Relaxed point defects in K8Sr8Sn8HFCl38 (P1)

Each is one defect in a periodic cell, named by the atoms that it adds and removes. Nearby atoms may have rearranged, and its site needn't be the most stable one. Unless it was free, the lattice is the bulk crystal's, which may come from another functional.

One Sn vacancy (Cl76F2H2K16Sn15Sr16), relaxed in r2SCAN+rVV10:
127
Lattice="8.531 -0.0371 12.3528 0.1125 0.1122 -24.7089 17.152 15.8006 24.6889" pbc="T T T"
Sn 2.308 0.551 -18.514
K 4.501 3.8 -16.345
Cl 2.151 1.718 -15.698
Cl 6.732 5.723 -15.163
F 5.164 2.646 -13.846
H 6.115 2.733 -13.681
Cl 2.079 0.44 -12.337
Cl 9.159 5.357 -11.197
K 4.431 0.479 -10.163
Sr 8.595 0.456 -10.155
Cl 6.703 2.742 -9.988
Cl 10.699 6.755 -8.453
Sr 8.605 4.291 -8.411
Cl 8.279 1.398 -7.273
Cl 4.72 1.432 -7.138
Cl 10.573 3.794 -6.193
Sn 10.876 8.435 -6.205
Sn 2.22 0.496 -6.119
Cl 6.729 4.359 -6.149
Cl 12.588 6.691 -5.113
Cl 9.089 6.742 -4.95
K 13.047 11.659 -4.111
Sr 8.645 3.838 -4.037
K 4.402 3.722 -3.949
Cl 6.725 1.441 -3.796
Cl 2.083 1.634 -3.396
Cl 10.695 9.538 -3.43
Cl 6.655 5.571 -2.723
Cl 15.3 13.551 -2.715
Cl 10.579 5.317 -2.251
K 13.014 7.71 -2.116
Sr 8.653 7.766 -2.147
Cl 8.338 2.774 -1.084
F 4.788 2.988 -1.072
Cl 13.382 10.682 -1.112
Sn 10.576 3.561 -0.126
Cl 1.948 0.297 0.047
Cl 10.662 8.166 0.001
Sn 15.114 12.406 0.013
Sn 5.818 4.374 0.074
Cl 15.317 7.803 0.051
Cl 9.049 5.238 1.128
Cl 17.663 13.319 1.263
Sr 17.27 8.224 2.135
K 13.047 8.459 2.078
K 4.289 0.323 2.167
Sr 8.607 0.263 2.193
Cl 6.417 2.783 2.219
Cl 15.316 10.743 2.248
Cl 10.56 2.537 2.671
Cl 15.189 6.512 3.444
Cl 10.62 6.645 3.852
Sr 8.572 4.251 4.006
Sr 17.251 12.222 4.03
Cl 19.2 14.702 3.982
K 12.918 4.312 4.169
Cl 8.154 1.36 4.883
Cl 16.835 9.298 4.929
Cl 4.671 1.36 5.112
Cl 13.336 9.368 5.113
Sn 10.817 8.363 6.145
Cl 10.502 3.715 6.164
Cl 6.684 4.283 6.199
Sn 15.057 7.604 6.175
Cl 19.162 11.7 6.184
Cl 15.329 12.274 6.229
Cl 12.542 6.618 7.206
Cl 21.206 14.597 7.277
Cl 9.066 6.681 7.386
Cl 17.688 14.645 7.457
Cl 6.625 1.301 8.334
K 12.969 11.65 8.262
Sr 8.585 3.807 8.41
Cl 15.291 9.301 8.418
Sr 17.245 11.727 8.379
Cl 10.632 9.47 8.874
Cl 15.25 13.517 9.658
Cl 10.644 5.303 10.145
Sr 8.606 7.665 10.247
K 12.924 7.728 10.166
Cl 19.221 13.254 10.154
Sr 17.286 15.68 10.215
K 21.575 15.729 10.255
Cl 7.98 2.669 11.082
Cl 16.835 10.643 11.166
Cl 13.317 10.652 11.248
Cl 10.636 8.181 12.348
Sn 19.437 11.573 12.337
Sn 10.743 3.635 12.379
Cl 15.226 7.728 12.374
Sn 15.033 12.339 12.383
Cl 23.836 15.648 12.393
H 12.376 4.63 13.091
Cl 21.136 13.28 13.484
Cl 17.647 13.264 13.557
Sr 17.193 8.173 14.493
K 12.952 8.374 14.461
Cl 15.265 10.65 14.58
Cl 10.592 2.485 15.092
Cl 19.193 10.391 15.079
Cl 15.124 6.39 15.718
Cl 23.797 14.433 15.888
Cl 19.155 14.606 16.322
Sr 17.203 12.145 16.364
K 21.461 12.292 16.486
K 12.797 4.32 16.571
Cl 16.771 9.205 17.272
Cl 13.277 9.29 17.495
Cl 19.114 11.64 18.518
Sn 15.004 7.525 18.61
Cl 15.291 12.178 18.555
Sn 23.634 15.504 18.605
Cl 21.099 14.596 19.697
Cl 17.597 14.592 19.804
Sr 17.203 11.687 20.72
Cl 15.244 9.221 20.75
Cl 19.138 13.2 22.515
Sr 17.177 15.701 22.581
K 21.496 15.791 22.698
Cl 16.783 10.583 23.486
Sn 19.326 11.537 24.704
Cl 23.836 15.703 24.726
Cl 21.069 13.202 25.858
Cl 19.138 10.352 27.459
Cl 23.74 14.285 28.1
K 21.397 12.225 28.863
Sn 23.563 15.427 30.888
